Relaxed structures from a DFT study of interstitial C at the I1 stacking fault on (0001) in Ru (P63/mmc)

They can include metastable forms and reference structures, such as a clean host or a free molecule. Learned potentials proposed many of the starting structures, and made any amorphous part.

A guest at one site (CRu132), relaxed in r2SCAN:
133
Lattice="8.1128 -4.6839 0 0 9.3679 0 -1.3521 0.7807 23.4827" pbc="T T T"
Ru 6.769 -3.907 2.099
Ru 2.711 -1.565 2.101
Ru 5.416 -1.566 2.101
Ru 1.36 0.777 2.104
Ru 4.064 0.777 2.098
Ru 6.768 0.777 2.101
Ru 0.008 3.118 2.106
Ru 2.712 3.118 2.104
Ru 5.415 3.119 2.101
Ru 1.36 5.46 2.099
Ru 4.064 5.46 2.101
Ru 0.007 7.803 2.101
Ru 4.063 -2.345 4.234
Ru 6.766 -2.343 4.237
Ru 2.709 -0.005 4.238
Ru 5.415 -0.004 4.234
Ru 1.358 2.339 4.229
Ru 4.064 2.341 4.238
Ru 6.767 2.338 4.234
Ru 0.004 4.68 4.237
Ru 2.713 4.682 4.239
Ru 5.413 4.678 4.232
Ru 1.359 7.025 4.232
Ru 0.006 9.361 4.239
Ru 1.358 5.463 6.348
Ru 6.766 5.461 6.348
Ru 5.412 -1.565 6.368
Ru 1.359 0.774 6.362
Ru 4.064 0.776 6.351
Ru 6.766 0.779 6.368
Ru 0.004 3.121 6.364
Ru 2.713 3.12 6.362
Ru 5.416 3.12 6.369
Ru 4.064 5.463 6.368
Ru 0.005 7.801 6.368
Ru 2.711 7.802 6.369
Ru 1.356 2.34 8.44
Ru 6.756 -2.351 8.471
Ru 4.061 -2.344 8.474
Ru 2.717 -0.009 8.472
Ru 5.414 -0.003 8.466
Ru 4.071 2.335 8.472
Ru 6.765 2.34 8.474
Ru 0.005 4.693 8.471
Ru 2.709 4.693 8.471
Ru 5.414 4.682 8.466
Ru 1.357 7.022 8.466
Ru -0.005 9.359 8.471
Ru 1.35 0.656 10.576
Ru 4.099 0.756 10.628
Ru -0.107 3.184 10.574
Ru 2.811 3.187 10.576
Ru 6.724 5.438 10.627
Ru 1.356 5.51 10.627
Ru 5.415 -1.548 10.662
Ru 6.753 0.769 10.662
Ru 5.403 3.131 10.662
Ru 4.06 5.456 10.662
Ru 0.009 7.808 10.662
Ru 2.695 7.807 10.662
C 1.352 2.342 11.606
Ru 5.413 -3.123 12.83
Ru 4.051 -0.767 12.832
Ru 6.737 -0.767 12.846
Ru 5.395 1.56 12.832
Ru 4.071 3.918 12.845
Ru 6.757 3.915 12.831
Ru 0.003 6.242 12.83
Ru 2.693 6.243 12.831
Ru 1.347 8.567 12.845
Ru -0.062 1.531 12.864
Ru 2.759 1.53 12.863
Ru 1.348 3.973 12.864
Ru 5.4 -1.559 14.947
Ru 6.754 0.787 14.947
Ru 5.405 3.127 14.946
Ru 4.052 5.471 14.946
Ru -0.008 7.807 14.946
Ru 2.699 7.808 14.946
Ru 1.347 0.776 14.959
Ru 4.062 0.777 14.975
Ru -0.014 3.131 14.959
Ru 2.706 3.13 14.959
Ru 1.346 5.482 14.972
Ru 6.742 5.462 14.972
Ru 4.052 -0.78 17.078
Ru 6.753 -0.776 17.08
Ru -0.009 1.564 17.074
Ru 2.701 1.564 17.074
Ru 5.405 1.565 17.078
Ru 1.346 3.911 17.074
Ru 4.051 3.908 17.079
Ru 6.754 3.905 17.078
Ru 5.4 6.249 17.077
Ru -0.007 6.251 17.077
Ru 2.7 6.25 17.078
Ru 1.345 8.59 17.079
Ru 6.755 -3.898 19.216
Ru 2.696 -1.556 19.211
Ru 5.402 -1.556 19.212
Ru 1.344 0.785 19.208
Ru 4.047 0.786 19.214
Ru 6.753 0.784 19.212
Ru -0.005 3.126 19.208
Ru 2.696 3.127 19.208
Ru 5.4 3.127 19.211
Ru 1.345 5.468 19.216
Ru 4.049 5.468 19.211
Ru -0.007 7.811 19.211
Ru 5.406 -3.121 21.336
Ru 1.35 -0.779 21.34
Ru 4.055 -0.778 21.338
Ru 6.759 -0.78 21.339
Ru -0.002 1.562 21.337
Ru 2.701 1.563 21.336
Ru 5.406 1.562 21.338
Ru 1.351 3.905 21.337
Ru 4.054 3.905 21.34
Ru 6.759 3.905 21.338
Ru -0.002 6.247 21.336
Ru 2.702 6.246 21.338
Ru 2.706 -1.562 23.457
Ru 5.411 -1.562 23.461
Ru -1.349 0.78 23.463
Ru 1.353 0.78 23.461
Ru 4.06 0.779 23.462
Ru 0.001 3.122 23.453
Ru 2.706 3.122 23.461
Ru 5.41 3.122 23.457
Ru -1.35 5.463 23.461
Ru 1.355 5.462 23.463
Ru 4.058 5.464 23.46
Ru 0.002 7.806 23.46

A guest at one site (CRu132), relaxed in r2SCAN:
133
Lattice="8.1128 -4.6839 0 0 9.3679 0 -1.3521 0.7807 23.4827" pbc="T T T"
Ru 6.766 -3.907 2.097
Ru 5.417 -1.569 2.097
Ru 1.358 0.775 2.104
Ru 4.066 0.775 2.104
Ru 6.771 0.777 2.097
Ru 0.006 3.119 2.099
Ru 2.712 3.12 2.104
Ru 5.418 3.119 2.099
Ru 1.358 5.461 2.097
Ru 4.067 5.461 2.097
Ru 0.008 7.799 2.097
Ru 2.712 7.8 2.099
Ru 6.764 -2.345 4.235
Ru 2.711 -0.015 4.224
Ru 5.431 -0.013 4.209
Ru 1.351 2.342 4.222
Ru 4.072 2.343 4.224
Ru 6.771 2.338 4.235
Ru 0.004 4.683 4.235
Ru 2.711 4.696 4.209
Ru 5.417 4.683 4.235
Ru 1.357 7.019 4.235
Ru 4.065 7.018 4.235
Ru -0.007 9.356 4.209
Ru 1.269 0.725 6.333
Ru 4.151 0.726 6.331
Ru 2.71 3.222 6.333
Ru 5.417 -1.559 6.379
Ru 6.763 0.772 6.379
Ru -0.021 3.135 6.356
Ru 5.446 3.135 6.355
Ru 1.366 5.459 6.378
Ru 4.056 5.46 6.379
Ru 6.772 5.455 6.378
Ru 0.003 7.809 6.379
Ru 2.712 7.768 6.355
C 2.711 1.557 7.446
Ru 6.769 -2.339 8.49
Ru 2.71 -0.103 8.539
Ru 5.442 -0.02 8.514
Ru 6.762 2.346 8.49
Ru 1.276 2.386 8.541
Ru 4.148 2.388 8.539
Ru 0.001 4.675 8.49
Ru 2.708 4.717 8.514
Ru 5.418 4.675 8.489
Ru 1.365 7.022 8.489
Ru 4.054 7.022 8.49
Ru -0.026 9.348 8.514
Ru 5.414 -1.559 10.674
Ru 1.335 0.767 10.688
Ru 4.07 0.773 10.686
Ru 6.761 0.775 10.674
Ru -0.015 3.131 10.703
Ru 2.707 3.144 10.688
Ru 5.413 3.131 10.705
Ru 1.352 5.468 10.673
Ru 4.054 5.464 10.676
Ru 6.758 5.463 10.673
Ru 0 7.809 10.676
Ru 2.7 7.798 10.705
Ru 5.403 -3.12 12.844
Ru 4.052 -0.78 12.844
Ru 6.752 -0.776 12.845
Ru -0.009 1.564 12.843
Ru 2.698 1.565 12.838
Ru 5.405 1.565 12.844
Ru 1.345 3.909 12.843
Ru 4.053 3.908 12.844
Ru 6.76 3.908 12.846
Ru -0.006 6.249 12.844
Ru 2.7 6.243 12.846
Ru 1.346 8.587 12.844
Ru 6.754 -3.9 14.946
Ru 2.698 -1.557 14.949
Ru 5.402 -1.558 14.948
Ru 1.346 0.786 14.945
Ru 4.049 0.785 14.944
Ru 6.755 0.785 14.948
Ru -0.006 3.126 14.947
Ru 2.697 3.125 14.945
Ru 5.401 3.126 14.949
Ru 1.346 5.468 14.946
Ru 4.049 5.469 14.949
Ru -0.008 7.81 14.949
Ru 5.402 -3.118 17.077
Ru 1.344 -0.775 17.073
Ru 4.05 -0.776 17.075
Ru 6.754 -0.777 17.072
Ru -0.006 1.564 17.076
Ru 2.698 1.565 17.077
Ru 5.402 1.564 17.075
Ru 1.347 3.907 17.076
Ru 4.048 3.907 17.073
Ru 6.754 3.908 17.076
Ru -0.007 6.249 17.077
Ru 2.697 6.249 17.076
Ru 6.753 -3.899 19.207
Ru 2.696 -1.556 19.208
Ru 5.401 -1.557 19.209
Ru 1.345 0.784 19.21
Ru 4.048 0.785 19.208
Ru 6.753 0.784 19.209
Ru -0.008 3.127 19.209
Ru 2.697 3.127 19.21
Ru 5.4 3.127 19.208
Ru 1.344 5.469 19.207
Ru 4.049 5.468 19.209
Ru -0.007 7.811 19.209
Ru 5.406 -3.122 21.333
Ru 1.35 -0.779 21.33
Ru 4.054 -0.779 21.332
Ru 6.759 -0.78 21.329
Ru -0.003 1.562 21.331
Ru 2.702 1.562 21.331
Ru 5.406 1.562 21.332
Ru 1.35 3.905 21.331
Ru 4.054 3.904 21.33
Ru 6.757 3.905 21.331
Ru -0.002 6.247 21.333
Ru 2.701 6.247 21.331
Ru 2.706 -1.562 23.455
Ru 5.412 -1.562 23.454
Ru -1.348 0.78 23.453
Ru 1.354 0.78 23.457
Ru 4.057 0.78 23.453
Ru 0.004 3.12 23.456
Ru 2.706 3.12 23.457
Ru 5.409 3.121 23.455
Ru -1.35 5.461 23.454
Ru 1.355 5.461 23.453
Ru 4.059 5.462 23.455
Ru 0.003 7.805 23.455

A guest at one site (CRu132), relaxed in r2SCAN:
133
Lattice="8.1128 -4.6839 0 0 9.3679 0 -1.3521 0.7807 23.4827" pbc="T T T"
Ru 2.707 -0.103 0.023
Ru 5.441 -0.019 0.004
Ru 1.267 2.391 0.023
Ru 4.147 2.391 0.023
Ru 2.708 4.717 0.003
Ru 8.086 4.665 0.003
Ru 5.418 -1.569 2.123
Ru 1.351 0.771 2.133
Ru 4.073 0.771 2.134
Ru 6.772 0.776 2.123
Ru -0.006 3.126 2.147
Ru 2.712 3.128 2.133
Ru 5.432 3.126 2.147
Ru 1.359 5.462 2.122
Ru 4.067 5.462 2.123
Ru 6.766 5.46 2.122
Ru 0.007 7.799 2.123
Ru 2.713 7.784 2.147
Ru 4.066 -2.348 4.262
Ru 6.766 -2.348 4.263
Ru 2.711 -0.006 4.255
Ru 5.417 -0.005 4.261
Ru 1.357 2.339 4.256
Ru 4.065 2.338 4.255
Ru 6.771 2.336 4.262
Ru 0.007 4.682 4.263
Ru 2.712 4.682 4.26
Ru 5.416 4.683 4.262
Ru 1.357 7.02 4.262
Ru 0.006 9.363 4.26
Ru 6.769 -3.907 6.389
Ru 2.71 -1.564 6.391
Ru 5.415 -1.565 6.39
Ru 1.36 0.777 6.388
Ru 4.062 0.777 6.388
Ru 6.767 0.776 6.39
Ru 0.008 3.118 6.391
Ru 2.711 3.117 6.388
Ru 5.414 3.119 6.391
Ru 1.36 5.459 6.389
Ru 4.062 5.461 6.39
Ru 0.006 7.803 6.39
Ru 4.061 -2.345 8.492
Ru 6.766 -2.345 8.492
Ru 0.005 -0.002 8.492
Ru 2.71 -0.004 8.491
Ru 5.413 -0.002 8.492
Ru 1.358 2.338 8.491
Ru 4.062 2.339 8.491
Ru 6.766 2.34 8.492
Ru 0.005 4.681 8.492
Ru 2.709 4.68 8.492
Ru 5.415 4.681 8.492
Ru 1.358 7.021 8.492
Ru 6.767 -3.906 10.655
Ru 2.7 -1.558 10.657
Ru 5.412 -1.556 10.656
Ru 1.349 0.775 10.656
Ru 4.06 0.778 10.655
Ru 6.758 0.775 10.656
Ru -0.003 3.124 10.658
Ru 2.707 3.128 10.656
Ru 5.403 3.125 10.657
Ru 1.357 5.461 10.655
Ru 4.053 5.458 10.656
Ru 0.004 7.812 10.656
Ru 5.404 -3.121 12.821
Ru 1.348 -0.778 12.82
Ru 4.051 -0.778 12.821
Ru 6.757 -0.779 12.82
Ru -0.005 1.564 12.821
Ru 2.699 1.564 12.822
Ru 5.404 1.564 12.821
Ru 1.347 3.906 12.821
Ru 4.052 3.905 12.82
Ru 6.754 3.906 12.821
Ru -0.004 6.248 12.821
Ru 2.699 6.249 12.821
Ru 6.756 -3.9 14.922
Ru 2.697 -1.556 14.924
Ru 5.403 -1.557 14.922
Ru 1.345 0.786 14.925
Ru 4.049 0.785 14.921
Ru 6.754 0.784 14.922
Ru -0.005 3.126 14.924
Ru 2.696 3.126 14.925
Ru 5.401 3.126 14.924
Ru 1.347 5.467 14.922
Ru 4.05 5.468 14.923
Ru -0.006 7.81 14.923
Ru 4.049 -0.779 17.05
Ru 5.404 1.567 17.05
Ru 5.399 -3.117 17.05
Ru 6.752 -0.776 17.052
Ru -0.008 1.564 17.057
Ru 2.699 1.564 17.056
Ru 1.345 3.909 17.057
Ru 4.051 3.908 17.053
Ru 6.754 3.904 17.05
Ru -0.009 6.251 17.05
Ru 2.7 6.251 17.05
Ru 1.345 8.589 17.053
Ru 5.398 -1.557 19.19
Ru 1.345 0.775 19.179
Ru 4.063 0.777 19.165
Ru 6.752 0.788 19.19
Ru -0.016 3.132 19.179
Ru 2.706 3.132 19.179
Ru 5.404 3.127 19.191
Ru 1.344 5.486 19.165
Ru 4.049 5.472 19.19
Ru 6.738 5.461 19.165
Ru -0.01 7.809 19.19
Ru 2.698 7.808 19.191
Ru 4.058 -0.772 21.329
Ru 6.728 -0.762 21.309
Ru -0.09 1.512 21.289
Ru 2.79 1.512 21.29
Ru 5.402 1.555 21.329
Ru 4.084 3.922 21.31
Ru 6.754 3.911 21.329
Ru 1.349 4.006 21.289
Ru 0.005 6.247 21.33
Ru 2.695 6.247 21.329
Ru 5.41 6.24 21.33
Ru 1.349 8.554 21.31
C 1.352 2.342 22.398
Ru 5.416 -1.556 23.466
Ru 6.759 0.772 23.466
Ru 5.408 3.127 23.465
Ru 4.063 5.457 23.466
Ru 0.01 7.805 23.466
Ru 2.699 7.805 23.465
